Relaxed point defects in La3Mg2Sb3O14 (R-3m)

Each is one defect in a periodic cell, named by the atoms that it adds and removes. Nearby atoms may have rearranged, and its site needn't be the most stable one. Unless it was free, the lattice is the bulk crystal's, which may come from another functional.

Sb in place of one La atom (La11Mg8O56Sb13, charge +2), loosely relaxed in r2SCAN:
88
Lattice="0 8.657 5.9152 7.4972 -4.3285 5.9152 7.4972 4.3285 -5.9152" pbc="T T T"
O 7.435 4.267 -3.951
La 7.492 2.123 -2.857
Mg 3.75 2.157 -2.929
O 9.617 3.057 -1.983
O 7.454 6.827 -1.959
O 5.344 3.113 -1.905
O 6.018 5.206 -0.404
O 9.032 5.214 -0.392
O 7.536 2.716 -0.307
Sb 9.422 3.258 -0.062
Mg 11.219 6.004 -0.1
Sb 3.75 0.015 -0.015
Sb 11.255 0.013 -0.008
Sb 1.884 3.281 0.012
Sb 5.623 3.275 0.014
O 11.248 3.976 0.035
Sb 7.51 6.485 -0.026
Mg 7.568 12.538 0.002
Sb 5.568 9.725 0.061
O 7.455 10.392 0.238
O 2.268 1.33 0.345
O 5.241 1.322 0.345
O 9.819 1.361 0.386
O 12.689 1.36 0.389
O 3.754 3.851 0.409
O 6.042 7.807 0.371
O 8.981 7.795 0.371
O 3.75 -0.331 1.89
O 11.248 -0.32 1.915
O 1.555 3.419 1.918
O 5.947 3.415 1.922
O 9.496 3.543 1.947
O 7.557 6.129 1.907
O 9.626 9.857 1.901
O 7.549 -0.062 1.957
O 12.995 3.544 1.952
O 11.244 6.03 1.97
O 3.735 6.5 1.972
O 5.411 9.913 1.985
La 1.861 1.067 2.876
La 5.636 1.065 2.886
La 9.365 1.059 2.919
La 13.117 1.064 2.938
Mg 7.516 4.315 2.938
Sb 11.244 4.319 2.938
Mg 14.979 4.316 2.938
La 5.622 7.539 2.939
La 9.39 7.552 2.923
La 3.748 4.31 2.954
La 1.867 7.547 2.962
La 7.498 -2.201 3.061
O 5.376 -1.273 3.938
O 3.747 2.116 3.885
O 11.236 2.605 3.895
O 7.555 8.546 3.946
O 9.652 -1.208 4.007
O 7.548 2.497 3.957
O 9.539 5.132 3.968
O 12.951 5.133 3.968
O 1.542 5.242 3.988
O 5.955 5.242 3.984
O 3.749 8.934 3.982
O 11.253 8.948 3.976
O 5.972 0.886 5.524
O 9.012 0.897 5.521
O 3.752 4.893 5.477
O 9.785 7.326 5.549
O 7.467 -1.594 5.604
O 12.732 7.328 5.555
O 2.185 7.379 5.588
O 5.312 7.379 5.582
Sb 5.578 -1.067 5.858
Sb 7.492 2.155 5.889
Mg 11.155 2.574 5.948
O 11.246 4.648 5.934
Sb 1.871 5.393 5.895
Sb 5.632 5.397 5.891
Mg 7.38 8.226 5.911
Sb 9.43 5.407 5.975
O 7.544 6.071 6.145
O 6.037 3.476 6.289
O 8.977 3.472 6.276
O 7.444 1.803 7.823
O 5.373 5.532 7.813
O 9.579 5.587 7.9
La 5.604 3.225 8.828
Mg 3.75 6.488 8.835
O 7.429 4.221 9.868

Sb in place of one La atom (La11Mg8O56Sb13, charge +1, atomic moments summing to 0.9 μB), loosely relaxed in r2SCAN:
88
Lattice="0 8.657 5.9152 7.4972 -4.3285 5.9152 7.4972 4.3285 -5.9152" pbc="T T T"
O 7.455 4.259 -3.953
Mg 3.752 2.16 -2.951
La 5.633 5.402 -2.966
La 7.493 2.125 -2.868
O 5.34 3.089 -1.912
O 9.651 3.08 -1.944
O 7.5 6.814 -1.947
O 7.522 2.685 -0.351
O 6.065 5.175 -0.42
O 9.066 5.22 -0.368
Mg 11.193 5.972 -0.072
Sb 3.748 0.019 -0.015
Sb 11.266 0.012 -0.01
Sb 9.391 3.249 -0.027
Sb 1.898 3.283 0.002
Sb 5.628 3.263 0.005
Sb 7.519 6.486 -0.023
Sb 5.597 9.717 0.017
Mg 7.521 12.52 0.003
O 11.25 3.932 0.254
O 7.477 10.403 0.295
O 2.282 1.338 0.357
O 5.244 1.314 0.355
O 9.825 1.35 0.386
O 12.719 1.341 0.381
O 3.765 3.854 0.403
O 6.04 7.799 0.363
O 8.972 7.811 0.383
O 3.751 -0.332 1.893
O 11.257 -0.319 1.912
O 1.569 3.425 1.912
O 5.938 3.413 1.919
O 9.274 3.488 1.938
O 13.22 3.485 1.946
O 7.529 6.144 1.901
O 3.718 6.51 1.94
O 5.377 9.893 1.941
O 9.636 9.877 1.915
O 7.517 -0.068 1.954
O 11.236 6.161 1.964
La 1.852 1.067 2.88
La 5.638 1.07 2.903
La 9.356 1.062 2.906
Mg 7.534 4.32 2.945
Sb 11.241 4.3 2.9
Mg 14.965 4.321 2.947
La 5.615 7.537 2.912
La 9.378 7.539 2.935
La 13.104 7.535 2.914
La 3.746 4.318 2.956
La 1.867 7.55 2.967
La 7.495 -2.196 3.054
O 3.742 2.11 3.907
O 11.221 2.463 3.876
O 7.521 8.558 3.948
O 5.344 -1.249 3.979
O 9.665 -1.218 3.997
O 7.515 2.477 3.97
O 1.556 5.247 3.999
O 5.942 5.246 3.988
O 9.289 5.176 3.974
O 13.198 5.176 3.969
O 3.747 8.944 3.982
O 11.26 8.949 3.976
O 7.495 -1.584 5.549
O 9.026 0.903 5.526
O 3.754 4.888 5.489
O 9.792 7.336 5.542
O 5.951 0.895 5.551
O 12.748 7.336 5.554
O 2.194 7.383 5.582
O 5.299 7.383 5.57
O 11.243 4.683 5.732
Sb 5.614 -1.072 5.895
Sb 7.494 2.155 5.893
Mg 11.037 2.579 5.908
Sb 1.879 5.402 5.909
Sb 5.628 5.409 5.899
Sb 9.401 5.417 5.936
Mg 7.344 8.229 5.91
O 7.522 6.098 6.199
O 6.074 3.506 6.305
O 9.002 3.465 6.262
O 7.48 1.82 7.818
O 5.365 5.556 7.821
O 9.607 5.572 7.862
Mg 3.752 6.488 8.851
O 7.445 4.235 9.873

Sb in place of one Mg atom (La12Mg7O56Sb13, charge +3), loosely relaxed in r2SCAN:
88
Lattice="0 8.657 5.9152 7.4972 -4.3285 5.9152 7.4972 4.3285 -5.9152" pbc="T T T"
O 7.498 4.33 -3.952
O 5.346 3.089 -1.953
O 9.648 3.091 -1.954
O 7.499 6.811 -1.954
O 7.497 2.62 -0.362
O 6.008 5.191 -0.357
O 8.991 5.193 -0.355
Sb 5.622 3.248 -0.052
Sb 9.373 3.248 -0.052
Sb 7.498 6.495 -0.053
Sb 3.745 0.002 -0.002
Sb 11.25 0.002 -0.001
Mg 3.75 6.48 -0.003
Mg 11.239 6.493 -0.002
Sb 5.625 9.745 -0.001
O 2.262 1.307 0.365
O 5.238 1.338 0.399
O 9.754 1.337 0.398
O 12.735 1.305 0.363
O 3.775 3.876 0.397
O 11.22 3.869 0.4
O 6.035 7.783 0.4
O 8.961 7.783 0.398
O 7.497 10.379 0.366
O 3.769 -0.333 1.907
O 11.225 -0.332 1.907
O 1.596 3.433 1.908
O 13.4 3.433 1.907
O 6.004 3.47 1.931
O 8.989 3.469 1.931
O 7.497 6.053 1.931
O 5.324 9.889 1.908
O 9.671 9.891 1.908
O 7.497 0.002 1.979
O 3.751 6.489 1.979
O 11.243 6.49 1.98
La 1.866 1.078 2.925
La 13.131 1.078 2.925
La 7.497 10.836 2.929
Mg 3.749 -2.163 2.957
La 7.498 -2.169 2.991
Mg 11.246 -2.163 2.956
La 5.575 0.998 2.955
La 9.419 0.997 2.955
Mg 0 4.33 2.956
La 3.649 4.331 2.959
Sb 7.497 4.33 2.956
La 11.345 4.332 2.957
La 1.871 7.578 2.987
La 13.124 7.578 2.989
La 5.568 7.658 2.955
La 9.428 7.66 2.955
O 3.752 2.166 3.93
O 11.244 2.166 3.929
O 7.499 8.651 3.929
O 5.323 -1.231 4.007
O 9.672 -1.23 4.007
O 7.498 2.608 3.983
O 1.594 5.227 4.007
O 6.006 5.191 3.983
O 8.988 5.191 3.983
O 13.4 5.227 4.007
O 3.77 8.993 4.006
O 11.226 8.993 4.007
O 7.498 -1.718 5.549
O 6.034 0.877 5.515
O 8.962 0.879 5.515
O 3.775 4.79 5.516
O 11.219 4.79 5.514
O 5.242 7.325 5.516
O 9.751 7.326 5.517
O 2.262 7.354 5.549
O 12.732 7.353 5.549
Mg 7.494 -4.328 5.914
Sb 5.626 -1.085 5.915
Sb 9.369 -1.084 5.915
Sb 1.871 5.418 5.915
Mg 7.505 8.625 5.912
Sb 7.497 2.164 5.966
Sb 5.621 5.412 5.967
Sb 9.373 5.413 5.967
O 6.009 3.47 6.271
O 8.983 3.472 6.272
O 7.497 6.052 6.269
O 7.496 1.85 7.868
O 5.35 5.57 7.868
O 9.646 5.571 7.868
O 7.498 4.328 9.864

Sb in place of one Mg atom (La12Mg7O56Sb13, charge +1), loosely relaxed in r2SCAN:
88
Lattice="0 8.657 5.9152 7.4972 -4.3285 5.9152 7.4972 4.3285 -5.9152" pbc="T T T"
O 7.384 4.322 -3.741
Mg 3.757 2.165 -2.958
La 7.486 2.126 -2.875
La 5.552 5.442 -2.788
O 5.334 3.072 -1.884
O 9.657 3.099 -1.918
O 7.512 6.821 -1.899
O 7.522 2.625 -0.352
O 6.092 5.157 -0.354
O 9.068 5.231 -0.336
Sb 3.762 0.001 -0.002
Sb 11.245 0.001 -0.001
Sb 1.904 3.247 -0.015
Sb 5.642 3.244 0.023
Sb 9.403 3.258 -0.003
Sb 7.521 6.492 0.014
Mg 10.755 6.562 0.002
Sb 5.654 9.723 -0.012
O 12.855 1.242 0.338
O 5.296 1.273 0.347
O 2.345 1.343 0.399
O 9.868 1.356 0.393
O 3.767 3.911 0.355
O 11.28 3.853 0.383
O 6.119 7.845 0.4
O 9.049 7.775 0.353
O 7.521 10.408 0.37
O 3.76 -0.322 1.916
O 11.276 -0.318 1.91
O 7.413 0.02 1.937
O 1.594 3.414 1.898
O 5.888 3.388 1.941
O 9.093 3.423 1.906
O 13.404 3.38 1.932
O 7.517 6.169 1.925
O 3.683 6.475 1.945
O 11.139 6.48 1.942
O 5.35 9.923 1.897
O 9.64 9.888 1.937
La 1.868 1.085 2.939
La 9.328 1.085 2.866
La 5.59 7.557 2.872
Mg 3.757 -2.164 2.958
La 5.581 1.1 3.042
Mg 0.01 4.328 2.958
La 3.741 4.321 2.964
Mg 7.503 4.329 2.958
La 11.227 4.322 2.963
La 1.865 7.572 2.97
La 9.323 7.576 3.045
O 5.349 -1.265 4.018
O 9.641 -1.231 3.978
O 3.679 2.171 3.979
O 11.143 2.167 3.983
O 7.518 2.487 3.987
O 1.594 5.242 4.017
O 9.092 5.235 4.01
O 5.891 5.269 3.974
O 13.407 5.279 3.984
O 7.415 8.633 3.985
O 3.762 8.978 3.995
O 11.277 8.974 4.003
O 7.52 -1.746 5.543
O 6.118 0.816 5.514
O 11.281 4.824 5.528
O 2.342 7.316 5.513
O 9.864 7.306 5.522
O 9.044 0.879 5.561
O 3.769 4.76 5.555
O 5.295 7.385 5.566
O 12.858 7.418 5.578
Sb 5.652 -1.064 5.927
Mg 10.766 2.044 5.923
Sb 7.522 2.168 5.9
Sb 1.906 5.41 5.93
Sb 5.643 5.415 5.892
Sb 9.4 5.401 5.919
Mg 6.992 8.637 5.919
Sb 14.688 8.65 5.914
O 9.072 3.425 6.25
O 6.099 3.506 6.27
O 7.521 6.047 6.265
O 7.512 1.834 7.812
O 5.333 5.587 7.798
O 9.656 5.559 7.833
La 5.556 3.216 8.697
La 7.487 6.523 8.797
O 7.384 4.327 9.657

One Mg vacancy (La24Mg15O112Sb24, charge -2), loosely relaxed in r2SCAN:
175
Lattice="-7.4972 4.3285 11.8303 -7.4972 -4.3285 -11.8303 0 -8.657 11.8303" pbc="T T T"
O -7.497 -4.328 -9.489
O -7.497 -6.06 -6.278
O -8.996 -3.463 -6.279
O -5.998 -3.463 -6.278
Mg -3.749 -2.164 -5.914
O -7.497 -8.633 -3.956
O -9.094 -5.251 -4.006
O -5.899 -5.251 -4.006
O -7.497 -2.484 -4.007
O -11.225 -2.176 -3.956
O -3.769 -2.175 -3.955
La -9.366 -7.577 -2.962
La -5.626 -7.578 -2.961
La -11.244 -4.324 -2.963
Mg -7.496 -4.329 -2.969
La -3.747 -4.323 -2.962
La -9.373 -1.084 -2.963
La -5.62 -1.085 -2.962
La -7.497 -10.832 -2.913
La -13.129 -1.077 -2.914
La -1.865 -1.078 -2.913
O -7.496 -6.173 -1.925
O -9.094 -3.407 -1.925
O -5.9 -3.407 -1.925
O -7.497 -10.188 -0.423
O -9.029 -7.749 -0.358
O -5.965 -7.75 -0.359
O -11.226 -3.945 -0.358
O -3.768 -3.945 -0.357
O -12.572 -1.399 -0.424
O -2.423 -1.398 -0.423
O -9.693 -1.291 -0.358
O -5.301 -1.291 -0.358
Sb -5.607 -9.712 -0.001
Sb -7.497 -6.491 -0.004
Mg -3.748 -6.493 0.001
Sb -1.89 -3.273 0
Sb -9.37 -3.247 -0.004
Sb -5.624 -3.247 -0.003
Sb -11.214 0 0
Mg -7.498 0 0.001
Sb -3.78 0.001 0
O -8.97 -5.179 0.375
O -6.024 -5.179 0.376
O -7.497 -2.628 0.375
O -9.096 -9.543 1.915
O -5.899 -9.543 1.915
O -7.497 -6.811 1.919
O -12.813 -3.105 1.915
O -9.648 -3.087 1.918
O -5.347 -3.086 1.919
O -2.181 -3.105 1.916
O -11.213 -0.336 1.915
O -3.78 -0.336 1.916
O -11.242 -6.49 1.979
O -3.752 -6.493 1.98
O -7.498 -0.006 1.979
Mg -7.497 -8.65 2.955
La -9.373 -5.41 2.951
La -5.621 -5.41 2.95
La -1.872 -5.407 2.962
Mg -11.24 -2.167 2.955
La -7.499 -2.165 2.952
Mg -3.754 -2.167 2.955
O -7.497 -4.329 3.948
O -7.497 -10.46 4.002
O -9.094 -7.723 3.995
O -5.9 -7.723 3.996
O -11.236 -4.014 3.996
O -3.759 -4.013 3.996
O -12.808 -1.262 4.001
O -2.187 -1.262 4.002
O -9.639 -1.248 3.996
O -5.356 -1.248 3.996
O -11.241 -8.208 5.546
O -3.754 -8.208 5.547
O -12.729 -5.63 5.546
O -2.265 -5.631 5.547
O -8.985 0.853 5.547
O -6.008 0.854 5.547
O -9.746 -5.627 5.554
O -5.248 -5.627 5.554
O -7.497 -1.732 5.555
Sb -7.497 -10.822 5.902
Sb -13.121 -7.575 5.928
Sb -9.369 -7.571 5.915
Sb -5.625 -7.571 5.915
Sb -1.873 -7.575 5.929
Sb -11.242 -4.329 5.915
Mg -7.497 -4.328 5.916
Sb -3.752 -4.328 5.915
Mg 0.001 -4.328 5.915
Sb -13.12 -1.082 5.901
Sb -9.37 -1.086 5.915
Sb -5.625 -1.085 5.916
Sb -1.874 -1.082 5.902
Sb -7.497 2.165 5.928
Mg -3.749 2.164 5.916
O -8.985 -9.51 6.283
O -6.008 -9.511 6.283
O -7.497 -6.925 6.275
O -12.73 -3.027 6.283
O -9.747 -3.03 6.276
O -5.248 -3.03 6.276
O -2.265 -3.026 6.284
O -11.241 -0.449 6.284
O -3.753 -0.448 6.283
O -12.807 -7.394 7.828
O -9.638 -7.409 7.834
O -5.355 -7.409 7.834
O -2.187 -7.394 7.828
O -11.236 -4.644 7.833
O -3.758 -4.643 7.834
O -9.093 -0.934 7.834
O -5.9 -0.934 7.835
O -7.497 1.803 7.828
O -7.498 -4.328 7.884
Mg -11.24 -6.49 8.875
La -7.496 -6.496 8.879
Mg -3.754 -6.489 8.875
La -9.377 -3.245 8.879
La -5.62 -3.246 8.879
Mg -7.497 -0.007 8.876
O -7.497 -8.653 9.852
O -11.213 -8.321 9.915
O -3.781 -8.321 9.914
O -12.813 -5.552 9.914
O -9.647 -5.57 9.911
O -5.347 -5.569 9.911
O -2.181 -5.551 9.915
O -11.243 -2.165 9.852
O -3.752 -2.166 9.851
O -7.497 -1.846 9.911
O -9.096 0.886 9.915
O -5.897 0.886 9.915
O -7.497 -6.028 11.455
O -8.97 -3.478 11.454
O -6.024 -3.478 11.455
Sb -9.37 -5.41 11.834
Sb -5.624 -5.409 11.834
Sb -1.89 -5.383 11.83
Sb -7.498 -2.165 11.834
Mg -3.748 -2.164 11.83
Sb -5.607 1.055 11.83
O -9.693 -7.366 12.188
O -5.3 -7.365 12.189
O -11.226 -4.713 12.188
O -3.768 -4.711 12.188
O -9.03 -0.908 12.188
O -5.966 -0.907 12.188
O -12.572 -7.258 12.253
O -2.422 -7.258 12.253
O -7.497 1.531 12.253
O -9.094 -5.25 13.755
O -5.901 -5.249 13.755
O -7.498 -2.484 13.755
La -13.127 -7.578 14.743
La -1.866 -7.578 14.743
La -7.497 2.173 14.743
La -9.376 -7.571 14.793
La -5.62 -7.572 14.793
La -11.246 -4.338 14.792
Mg -7.497 -4.328 14.799
La -3.749 -4.334 14.792
La -5.629 -1.079 14.792
O -11.225 -6.482 15.787
O -3.77 -6.481 15.787
O -7.497 -6.173 15.836
O -9.095 -3.406 15.836
O -5.9 -3.405 15.836
O -7.498 -0.023 15.786
O -8.996 -5.194 18.108
O -5.998 -5.194 18.109
O -7.497 -2.597 18.108
O -7.497 -4.329 21.321

One O vacancy (La12Mg8O55Sb12), relaxed in r2SCAN:
87
Lattice="0 8.657 5.9152 7.4972 -4.3285 5.9152 7.4972 4.3285 -5.9152" pbc="T T T"
O 7.573 4.299 -3.945
La 7.637 2.169 -2.896
Mg 7.461 8.678 -2.9
O 5.347 3.006 -1.996
O 9.666 3.094 -1.898
O 7.479 6.805 -1.936
O 7.49 2.694 -0.405
O 5.957 5.16 -0.416
O 8.922 5.19 -0.387
Sb 5.602 3.227 -0.051
Sb 11.195 0.038 -0.021
Sb 9.36 3.283 0.026
Sb 13.086 3.277 0.009
Mg 4.223 6.317 0.004
Sb 7.456 6.493 -0.019
Sb 5.529 9.793 0.185
O 2.228 1.305 0.313
O 9.665 1.302 0.344
O 3.732 3.911 0.313
O 11.224 3.989 0.339
O 5.184 1.336 0.359
O 12.558 1.419 0.424
O 5.88 7.642 0.36
O 8.8 7.905 0.411
O 7.568 10.565 0.36
O 3.741 -0.309 1.873
O 11.208 -0.334 1.9
O 1.608 3.4 1.945
O 5.887 3.408 1.873
O 9.114 3.403 1.942
O 13.378 3.45 1.928
O 7.494 6.125 1.896
O 9.689 9.926 1.896
O 7.55 -0.031 1.966
O 3.812 6.442 1.97
O 11.312 6.455 1.983
La 9.415 7.55 2.85
Mg 3.762 -2.151 2.946
La 5.649 1.067 2.865
La 13.147 1.056 2.851
Mg 7.493 4.31 2.946
La 7.476 -2.181 3.014
Mg 11.094 -2.076 3.035
La 1.9 1.104 2.992
La 9.375 1.109 3.014
La 3.742 4.295 2.992
La 5.689 7.451 3.019
La 11.272 4.318 3.067
La 13.142 7.557 3.067
O 7.535 8.635 3.924
O 3.819 9.016 3.919
O 5.334 -1.22 4
O 9.595 -1.211 4.025
O 3.81 2.129 3.964
O 11.313 2.109 3.958
O 7.472 2.483 4
O 5.902 5.232 4.017
O 1.595 5.27 3.979
O 9.035 5.288 3.978
O 11.184 9.009 3.978
O 13.391 5.254 4.167
O 3.715 4.828 5.528
O 11.133 4.807 5.509
O 5.161 7.316 5.51
O 2.258 7.411 5.499
O 12.649 7.434 5.509
O 7.455 -1.643 5.559
O 5.936 0.901 5.566
O 8.899 0.858 5.559
O 9.662 7.407 5.556
Sb 9.33 -1.058 5.943
Mg 4.147 1.934 5.935
Sb 7.454 2.178 5.924
Sb 1.853 5.446 5.897
Sb 5.585 5.402 5.941
Sb 9.313 5.436 5.894
Mg 0.389 8.334 5.919
Mg 7.868 8.443 5.915
Sb 3.755 8.685 5.864
O 5.906 3.435 6.255
O 8.799 3.565 6.339
O 7.453 6.129 6.26
O 7.45 1.84 7.843
O 9.642 5.611 7.815
O 5.358 5.555 7.857
La 9.408 3.236 8.767
O 7.579 4.298 9.873

Ga in place of one Mg atom (GaLa12Mg7O56Sb12, charge +1), loosely relaxed in r2SCAN:
88
Lattice="0 8.657 5.9152 7.4972 -4.3285 5.9152 7.4972 4.3285 -5.9152" pbc="T T T"
O 7.545 4.408 -4.167
La 9.421 5.441 -2.85
O 5.382 3.084 -1.944
O 9.624 3.075 -1.927
O 7.493 6.808 -1.915
O 8.896 5.118 -0.399
O 6.011 5.161 -0.375
O 7.493 2.503 -0.342
Mg 7.836 0.305 -0.016
Ga 0.327 0.532 -0.005
Sb 5.628 3.219 -0.016
Sb 9.353 3.226 -0.001
Sb 13.086 3.225 -0.014
Sb 1.89 3.277 0
Sb 7.487 6.471 0.006
Mg 3.988 6.854 -0.005
Sb 9.359 9.714 -0.019
O 2.176 1.259 0.309
O 5.938 7.737 0.336
O 9.032 7.743 0.326
O 5.163 1.313 0.391
O 9.705 1.269 0.353
O 12.697 1.295 0.372
O 3.753 3.805 0.376
O 11.223 3.797 0.376
O 7.481 10.198 0.413
O 3.719 -0.31 1.935
O 11.237 -0.312 1.94
O 1.601 3.384 1.914
O 5.92 3.407 1.899
O 9.085 3.399 1.917
O 13.405 3.399 1.896
O 7.494 6.195 1.928
O 5.331 9.88 1.918
O 9.66 9.886 1.896
O 7.538 0.045 1.951
O 3.773 6.559 1.963
O 11.292 6.567 1.977
La 3.775 4.362 2.879
La 11.253 4.367 2.879
La 1.898 7.57 2.944
La 7.504 10.838 2.868
La 5.634 1.101 2.955
La 9.389 1.122 3.034
La 13.112 1.097 2.955
Mg 7.499 4.33 2.956
Mg 14.99 4.325 2.954
La 5.65 7.596 3.036
La 9.38 7.578 2.956
La 13.124 7.583 3.047
Mg 3.748 10.815 2.959
Mg 11.239 10.808 2.956
O 11.3 2.216 3.942
O 7.541 8.735 3.934
O 5.372 -1.266 3.977
O 9.627 -1.25 4.001
O 3.767 2.221 3.96
O 7.487 2.502 4.013
O 5.9 5.237 3.997
O 13.389 5.228 3.998
O 1.61 5.252 3.974
O 9.116 5.257 3.986
O 3.737 8.977 4.016
O 11.228 8.98 4.017
O 6.054 0.797 5.517
O 8.914 0.824 5.535
O 12.585 7.25 5.503
O 2.254 7.328 5.549
O 5.167 7.285 5.534
O 7.501 -1.823 5.604
O 3.741 4.714 5.559
O 11.229 4.676 5.579
O 9.684 7.365 5.587
Sb 7.468 2.155 5.928
Mg 3.845 2.606 5.927
Sb 5.615 5.381 5.915
Sb 9.359 5.389 5.907
Sb 13.099 5.377 5.915
Sb 3.749 8.617 5.927
Sb 11.225 8.634 5.932
O 5.913 3.408 6.254
O 8.946 3.463 6.295
O 7.481 5.936 6.312
O 5.35 5.54 7.84
O 9.649 5.564 7.828
O 7.473 1.872 7.856
La 7.501 6.552 8.764
O 7.546 4.405 10.072

Ga in place of one Mg atom (GaLa12Mg7O56Sb12, charge -1), loosely relaxed in r2SCAN:
88
Lattice="0 8.657 5.9152 7.4972 -4.3285 5.9152 7.4972 4.3285 -5.9152" pbc="T T T"
O 7.364 4.407 -4.03
Mg 3.752 2.166 -2.955
Mg 7.498 8.653 -2.956
La 5.578 5.436 -2.883
O 9.467 3.193 -2.261
O 5.328 3.082 -1.919
O 7.495 6.829 -1.92
O 7.496 2.559 -0.379
O 6.083 5.147 -0.381
O 9.032 5.215 -0.377
Sb 9.491 3.177 -0.12
Mg 14.483 0.284 -0.037
Mg 7.425 0.46 0.017
Sb 1.892 3.236 -0.015
Sb 5.663 3.232 -0.009
Mg 10.813 6.32 0.019
Sb 7.533 6.466 -0.01
Sb 5.643 9.731 -0.015
O 5.339 1.266 0.345
O 9.074 7.73 0.345
O 9.47 0.823 0.405
O 2.376 1.33 0.366
O 12.624 1.368 0.382
O 3.794 3.785 0.415
O 11.519 4.367 0.407
O 6.131 7.816 0.421
O 7.534 10.276 0.364
O 3.836 -0.324 1.895
O 11.289 -0.343 1.945
O 1.584 3.448 1.883
O 5.995 3.426 1.933
O 13.44 3.379 1.946
O 7.53 6.081 1.932
O 9.694 9.826 1.896
O 5.304 9.893 1.884
O 7.383 0.036 2.018
O 9.054 3.43 1.986
O 3.698 6.517 1.987
O 11.159 6.57 2.019
La 7.459 -2.13 2.912
La 1.823 1.071 2.853
La 9.344 1.077 2.897
La 3.731 4.324 2.935
Ga 7.553 4.296 2.941
La 11.236 4.353 2.902
La 5.615 7.591 2.93
La 13.069 7.59 2.909
La 7.481 10.875 2.855
La 5.567 1.089 3.029
La 9.34 7.617 3.029
La 1.841 7.594 3.076
O 3.677 2.178 3.945
O 11.183 2.197 3.936
O 7.449 8.712 3.941
O 5.293 -1.251 4.031
O 9.616 -1.234 3.983
O 7.538 2.59 4.012
O 1.6 5.224 3.997
O 6.004 5.192 3.957
O 9.024 5.16 4.013
O 13.375 5.275 3.983
O 3.775 8.986 3.995
O 11.226 9.027 4.03
O 6.392 0.728 5.36
O 10.063 7.085 5.36
O 3.804 4.781 5.478
O 2.378 7.286 5.527
O 5.267 7.305 5.48
O 7.491 -1.83 5.593
O 9.132 0.912 5.579
O 11.276 4.622 5.579
O 12.827 7.415 5.592
Sb 5.641 -1.014 5.939
Sb 7.57 2.166 5.93
Mg 10.898 2.341 5.914
Sb 9.41 5.344 5.93
Sb 1.923 5.37 5.908
Sb 5.668 5.386 5.889
Sb 3.812 8.636 5.906
Sb 11.193 8.607 5.937
O 9.087 3.409 6.309
O 6.108 3.473 6.307
O 7.546 5.955 6.31
O 7.503 1.839 7.844
O 5.333 5.578 7.8
O 9.658 5.567 7.845
Mg 3.709 6.516 8.839
O 7.416 4.373 9.856

Ga in place of one Mg atom (GaLa12Mg7O56Sb12, charge +1), loosely relaxed in HSE06:
88
Lattice="0 8.657 5.9152 7.4972 -4.3285 5.9152 7.4972 4.3285 -5.9152" pbc="T T T"
O 7.556 4.426 -4.179
La 9.418 5.439 -2.835
O 5.394 3.089 -1.941
O 9.609 3.08 -1.921
O 7.49 6.792 -1.91
O 8.886 5.112 -0.39
O 6.019 5.153 -0.364
O 7.492 2.51 -0.329
Mg 7.841 0.324 -0.013
Ga 0.34 0.552 -0.005
Sb 5.628 3.216 -0.02
Sb 9.349 3.224 -0.001
Sb 13.082 3.221 -0.016
Sb 7.485 6.47 0.007
Mg 4.001 6.878 -0.004
Sb 9.357 9.711 -0.02
O 2.177 1.259 0.289
O 9.704 1.266 0.337
O 5.945 7.741 0.324
O 9.02 7.748 0.319
O 5.153 1.315 0.379
O 12.676 1.302 0.364
O 3.751 3.792 0.364
O 11.219 3.785 0.365
O 7.48 10.197 0.405
O 3.72 -0.294 1.931
O 11.232 -0.299 1.934
O 1.616 3.377 1.908
O 5.903 3.397 1.893
O 9.097 3.387 1.913
O 13.389 3.392 1.892
O 7.493 6.206 1.923
O 5.346 9.872 1.914
O 9.647 9.877 1.892
O 7.539 0.045 1.959
O 3.772 6.561 1.969
O 11.294 6.571 1.981
La 3.778 4.363 2.871
La 11.25 4.364 2.869
La 7.506 10.83 2.857
La 5.638 1.104 2.957
La 9.385 1.121 3.046
La 13.109 1.097 2.952
Mg 7.496 4.325 2.956
Mg 14.988 4.324 2.955
La 1.901 7.571 2.951
La 5.648 7.594 3.047
La 9.378 7.58 2.957
Mg 3.748 10.815 2.956
Mg 11.239 10.808 2.956
La 13.122 7.587 3.057
O 11.299 2.215 3.939
O 7.54 8.736 3.931
O 5.384 -1.258 3.982
O 9.614 -1.241 4.004
O 3.767 2.223 3.953
O 7.488 2.483 4.02
O 5.886 5.244 4
O 13.375 5.238 4.001
O 1.622 5.255 3.979
O 9.125 5.262 3.99
O 3.741 8.962 4.02
O 11.227 8.965 4.021
O 6.061 0.788 5.531
O 8.904 0.817 5.549
O 12.587 7.249 5.508
O 5.164 7.279 5.546
O 7.5 -1.824 5.623
O 3.742 4.713 5.575
O 11.228 4.685 5.591
O 2.277 7.31 5.557
O 9.695 7.357 5.593
Sb 9.385 -1.053 5.913
Sb 7.465 2.152 5.933
Mg 3.86 2.624 5.925
Sb 5.615 5.38 5.914
Sb 9.357 5.388 5.905
Sb 13.1 5.378 5.915
Sb 3.749 8.611 5.928
Sb 11.226 8.629 5.932
O 5.921 3.414 6.241
O 8.933 3.468 6.286
O 7.48 5.928 6.301
O 5.361 5.533 7.834
O 9.635 5.556 7.821
O 7.473 1.886 7.854
La 7.499 6.549 8.749
O 7.561 4.425 10.083
